Relaxed structures: AuIn2 with Ni on 1 of 7 Au sites and Sb on 1 of 14 In sites

The cell and atoms relaxed within their starting symmetry. The learned potential PET-MAD chose the sites of any additives.

The crystal (Au6In13NiSb), relaxed in r2SCAN:
21
Lattice="7.9895 -0.0004 -0.0037 -1.332 7.8863 -0.0016 -1.3351 -1.5794 7.735" pbc="T T T"
Au 0.013 0.009 0.025
In 1.402 7.049 0.386
In 6.673 5.162 0.806
Au 1.355 4.269 1.096
In 4.015 3.268 1.42
In 1.508 1.55 1.946
Ni 4.055 0.662 2.218
Sb 6.501 -0.167 2.457
In 2.625 5.935 3.011
Au 5.305 4.962 3.312
In -0.016 4.04 3.572
In 5.244 2.23 4.088
Au -0.005 1.348 4.397
In 2.719 0.446 4.563
In -1.318 6.53 5.285
Au 1.321 5.629 5.533
In 3.986 4.755 5.81
In 1.317 2.916 6.345
Au 3.97 2.022 6.614
In -1.346 1.11 6.896
In 3.901 -0.66 7.515
